Relaxed crystal structures

Ti4SnO10 (P-1), relaxed in r2SCAN+rVV10:
{"group": "P-1", "cell": {"a": 4.628, "b": 5.507, "c": 12.867, "alpha": 102.03, "beta": 90.04, "gamma": 90.06}, "sites": [["Ti", "1a", 0, 0, 0], ["Ti", "1e", 0.5, 0.5, 0], ["Ti", "2i", 0.0066, 0.5857, 0.4024], ["Ti", "2i", 0.4808, 0.9061, 0.5987], ["Ti", "2i", 0.498, 0.2972, 0.1998], ["Sn", "2i", 0.0024, 0.7989, 0.2012], ["O", "2i", 0.1959, 0.3452, 0.4624], ["O", "2i", 0.196, 0.1443, 0.6538], ["O", "2i", 0.1994, 0.5316, 0.265], ["O", "2i", 0.1996, 0.7437, 0.0554], ["O", "2i", 0.1986, 0.9354, 0.8639], ["O", "2i", 0.3017, 0.2475, 0.0623], ["O", "2i", 0.2991, 0.6482, 0.6609], ["O", "2i", 0.3069, 0.8431, 0.4602], ["O", "2i", 0.3186, 0.0442, 0.2627], ["O", "2i", 0.3177, 0.4433, 0.8604]]}

Ti4SnO10 (P42/mnm), relaxed in r2SCAN+rVV10:
{"group": "P4_2/mnm", "cell": {"a": 4.618, "c": 15.017}, "sites": [["Sn", "2a", 0, 0, 0], ["Ti", "4e", 0, 0, 0.2038], ["Ti", "4e", 0, 0, 0.3989], ["O", "4f", 0.312, 0.312, 0], ["O", "8j", 0.3049, 0.3049, 0.2006], ["O", "8j", 0.2997, 0.2997, 0.3946]]}

Ti3Sn2O10 (P42/mnm), relaxed in r2SCAN+rVV10:
{"group": "P4_2/mnm", "cell": {"a": 4.644, "c": 15.324}, "sites": [["Ti", "2a", 0, 0, 0], ["Sn", "4e", 0, 0, 0.1984], ["Ti", "4e", 0, 0, 0.405], ["O", "4f", 0.3057, 0.3057, 0], ["O", "8j", 0.3087, 0.3087, 0.195], ["O", "8j", 0.3006, 0.3006, 0.4061]]}
